Relaxed point defects in IrW4B4 (C2/m)

Each is one defect in a periodic cell, named by the atoms that it adds and removes. Nearby atoms may have rearranged, and its site needn't be the most stable one. Unless it was free, the lattice is the bulk crystal's, which may come from another functional.

One interstitial H atom (B12HIr3W12), relaxed in r2SCAN with the lattice free:
28
Lattice="0 9.6284 0.0002 -4.2834 -14.4425 -0.0259 6.1416 28.8851 7.2408" pbc="T T T"
Ir -4.247 -7.995 -0.012
Ir -4.246 -4.79 -0.012
H -2.482 -1.578 0.353
W -2.372 -6.392 1.313
B -0.695 1.635 1.284
B -0.695 4.837 1.284
B -0.622 8.05 1.344
W -2.363 -3.213 1.372
W -2.363 0.057 1.372
B -1.675 -1.578 2.832
B -1.683 1.647 2.823
B -1.683 4.825 2.823
W 0.091 6.441 2.843
W 0.091 9.66 2.843
W 0.07 12.864 2.832
W 1.882 14.461 4.401
W 1.87 17.679 4.393
B 3.646 19.292 4.402
W 1.883 20.896 4.401
B 3.664 22.493 4.432
B 3.645 25.694 4.402
W 4.347 27.307 5.84
B 2.632 16.059 5.902
B 2.633 19.298 5.903
W 4.327 24.111 5.917
W 4.327 30.503 5.917
B 2.677 22.493 5.966
Ir 1.887 17.679 7.188
